Relaxed structures: RaGa2SiSe6

One point defect at a time was put into RaGa2SiSe6: Se vacancy (site 3 of 6); Se vacancy (site 5 of 6). The perfect cell has 30 atoms. Its lattice was held, and the atoms relaxed.

A neutral Se vacancy (site 3 of 6) in RaGa2SiSe6 (P1), 30-atom cell, relaxed in HSE06:
29
Lattice="4.0147 5.1983 6.3902 7.5159 -6.524 -0.0886 0.5756 7.8977 -6.4475" pbc="T T T"
Se 1.354 4.882 -4.583
Ga 5.721 4.244 -3.878
Se 4.608 6.409 -3.602
Se 5.605 0.017 -3.423
Se 8.823 1.435 -2.928
Si 2.483 5.998 -2.94
Se 2.324 1.426 -2.657
Se 6.71 -3.327 -1.845
Se 4.75 9.93 -1.669
Ga 9.867 3.303 -1.598
Se 5.905 3.39 -1.648
Ga 3.617 2.887 -1.169
Se 3.407 -1.685 -0.896
Se 2.44 5.024 -0.875
Ra 6.71 -0.025 -0.076
Ra 5.461 6.777 -0.069
Ra 0.375 0.172 0.045
Se 9.705 1.991 0.498
Se 3.556 1.575 0.834
Se 8.984 7.979 0.771
Se 7.377 -3.118 1.713
Se 6.461 3.643 1.784
Ga 10.588 3.067 2.457
Ga 4.26 3.034 2.619
Se 2.986 5.047 2.981
Si 7.502 4.656 3.529
Si 8.537 -2.419 3.59
Se 7.273 -0.448 3.909
Ga 8.493 1.306 5.159

A neutral Se vacancy (site 3 of 6) in RaGa2SiSe6 (P1), 30-atom cell, relaxed in PBEsol:
29
Lattice="3.9795 5.1244 6.3041 7.4022 -6.4413 -0.0493 0.5179 7.7782 -6.3218" pbc="T T T"
Se 1.351 4.786 -4.545
Ga 5.622 4.152 -3.785
Se 4.558 6.339 -3.505
Se 5.545 0.05 -3.336
Si 2.423 5.911 -2.866
Se 8.608 1.412 -2.825
Se 6.634 -3.273 -1.719
Se 4.678 9.784 -1.574
Ga 9.678 3.247 -1.495
Se 5.832 3.327 -1.55
Ga 3.527 2.832 -1.115
Se 3.329 -1.635 -0.806
Se 2.368 4.962 -0.78
Ra 6.566 -0.024 -0.016
Ra 0.307 0.145 0.034
Ra 5.354 6.646 -0.001
Se 9.536 1.886 0.563
Se 8.795 7.787 0.824
Se 3.453 1.488 0.862
Se 7.318 -3.091 1.651
Se 6.409 3.554 1.727
Ga 10.453 3 2.48
Ga 4.212 2.992 2.582
Se 2.987 5.035 2.949
Si 7.398 4.59 3.499
Si 8.416 -2.372 3.566
Se 6.2 6.546 3.67
Se 7.123 -0.405 3.827
Ga 8.359 1.288 5.123

A neutral Se vacancy (site 3 of 6) in RaGa2SiSe6 (P1), 30-atom cell, relaxed in r2SCAN:
29
Lattice="4.032 5.1914 6.3958 7.5116 -6.5238 -0.0588 0.538 7.8836 -6.4251" pbc="T T T"
Se 1.348 4.865 -4.568
Ga 5.696 4.227 -3.845
Se 4.596 6.396 -3.575
Se 5.598 0.008 -3.407
Se 8.799 1.421 -2.874
Si 2.467 5.987 -2.919
Se 2.31 1.424 -2.656
Se 6.697 -3.33 -1.807
Se 5.881 3.373 -1.62
Se 4.727 9.904 -1.649
Ga 9.841 3.291 -1.54
Ga 3.592 2.878 -1.147
Se 3.392 -1.682 -0.873
Se 2.416 5.011 -0.85
Ra 6.688 -0.021 -0.022
Ra 0.339 0.16 0.049
Ra 5.439 6.758 -0.01
Se 9.693 1.966 0.555
Se 8.946 7.959 0.819
Se 3.526 1.574 0.856
Se 7.393 -3.127 1.736
Se 6.473 3.619 1.802
Ga 10.595 3.046 2.5
Ga 4.267 3.028 2.625
Se 3.007 5.052 2.976
Si 7.508 4.645 3.548
Si 8.546 -2.408 3.616
Se 7.277 -0.428 3.914
Ga 8.494 1.305 5.189

A neutral Se vacancy (site 5 of 6) in RaGa2SiSe6 (P1), 30-atom cell, relaxed in HSE06:
29
Lattice="4.0147 5.1983 6.3902 7.5159 -6.524 -0.0886 0.5756 7.8977 -6.4475" pbc="T T T"
Ra 0.776 8.016 -6.226
Se 1.407 4.936 -4.548
Ga 5.705 4.3 -3.854
Se 4.645 6.466 -3.537
Si 2.509 6.004 -2.868
Se 8.836 1.413 -2.741
Se 6.859 -3.173 -1.68
Se 5.769 3.244 -1.703
Se 4.803 9.947 -1.733
Ga 3.47 2.823 -1.181
Ga 10.126 2.818 -1.175
Se 9.072 4.992 -0.997
Se 3.388 -1.628 -0.94
Se 2.473 5.008 -0.827
Ra 5.838 6.592 -0.205
Ra 6.603 0.049 -0.12
Se 8.987 8.114 0.703
Se 10.042 1.485 0.808
Se 3.31 1.613 0.886
Se 7.388 -3.116 1.752
Se 5.957 3.725 1.852
Ga 10.68 2.994 2.539
Ga 3.602 3.23 2.701
Se 9.437 5.075 2.722
Si 8.827 -2.185 3.303
Se 7.715 -0.114 3.41
Si 7.316 4.637 3.445
Se 6.203 6.613 3.691
Ga 8.601 1.449 5.086

A neutral Se vacancy (site 5 of 6) in RaGa2SiSe6 (P1), 30-atom cell, relaxed in PBEsol:
29
Lattice="3.9795 5.1244 6.3041 7.4022 -6.4413 -0.0493 0.5179 7.7782 -6.3218" pbc="T T T"
Ra 0.676 7.87 -6.147
Se 1.401 4.828 -4.527
Ga 5.604 4.239 -3.751
Se 5.384 -0.077 -3.555
Se 4.586 6.425 -3.455
Si 2.446 5.92 -2.816
Se 8.613 1.395 -2.672
Se 6.766 -3.147 -1.577
Se 5.695 3.205 -1.599
Se 4.746 9.798 -1.644
Ga 9.938 2.744 -1.092
Ga 3.382 2.772 -1.14
Se 3.321 -1.57 -0.851
Se 8.894 4.915 -0.855
Se 2.401 4.955 -0.749
Ra 5.703 6.51 -0.159
Ra 6.486 0.042 -0.067
Se 8.808 7.936 0.782
Se 9.843 1.388 0.874
Se 3.245 1.524 0.899
Se 7.327 -3.086 1.702
Se 5.924 3.618 1.795
Ga 10.541 2.934 2.553
Ga 3.583 3.187 2.658
Si 8.713 -2.158 3.305
Se 7.533 -0.119 3.402
Si 7.223 4.582 3.415
Se 6.054 6.538 3.623
Ga 8.459 1.424 5.066

A neutral Se vacancy (site 5 of 6) in RaGa2SiSe6 (P1), 30-atom cell, relaxed in r2SCAN:
29
Lattice="4.032 5.1914 6.3958 7.5116 -6.5238 -0.0588 0.538 7.8836 -6.4251" pbc="T T T"
Ra 0.718 7.988 -6.222
Se 1.399 4.905 -4.539
Ga 5.684 4.293 -3.817
Se 4.628 6.461 -3.516
Si 2.491 5.987 -2.854
Se 8.81 1.398 -2.7
Se 6.838 -3.201 -1.653
Se 5.753 3.234 -1.675
Se 4.782 9.92 -1.719
Ga 3.453 2.817 -1.168
Ga 10.099 2.798 -1.128
Se 3.377 -1.62 -0.917
Se 9.038 4.966 -0.936
Se 2.455 4.997 -0.807
Ra 5.814 6.597 -0.168
Ra 6.587 0.05 -0.065
Se 8.954 8.1 0.763
Se 10.011 1.473 0.859
Se 3.296 1.613 0.894
Se 7.404 -3.117 1.775
Se 5.988 3.695 1.867
Ga 10.685 2.976 2.582
Ga 3.616 3.232 2.7
Se 9.462 5.066 2.77
Si 8.826 -2.181 3.343
Se 7.688 -0.116 3.463
Si 7.328 4.634 3.464
Se 6.203 6.61 3.696
Ga 8.595 1.446 5.126
